Relaxed crystal structures

Cu4ZrSe4 (I-42m), relaxed in r2SCAN:
{"group": "I-42m", "cell": {"a": 5.722, "c": 11.45}, "sites": [["Cu", "4c", 0, 0.5, 0], ["Cu", "4e", 0, 0, 0.2463], ["Zr", "2a", 0, 0, 0], ["Se", "8i", 0.2439, 0.2439, 0.3722]]}

Ag4ZrSe4 (I-42m), relaxed in r2SCAN:
{"group": "I-42m", "cell": {"a": 6.269, "c": 11.972}, "sites": [["Ag", "4c", 0, 0.5, 0], ["Ag", "4e", 0, 0, 0.2623], ["Zr", "2a", 0, 0, 0], ["Se", "8i", 0.2633, 0.2633, 0.376]]}

ZrSe2 (P-3m1), relaxed in r2SCAN:
{"group": "P-3m1", "cell": {"a": 3.809, "c": 6.417}, "sites": [["Zr", "1a", 0, 0, 0], ["Se", "2d", "1/3", "2/3", 0.2434]]}

Cu4ZrSe4 (P-43m), relaxed in r2SCAN:
{"group": "P-43m", "cell": {"a": 5.721}, "sites": [["Zr", "1a", 0, 0, 0], ["Cu", "3d", 0.5, 0, 0], ["Cu", "1b", 0.5, 0.5, 0.5], ["Se", "4e", 0.2557, 0.2557, 0.2557]]}
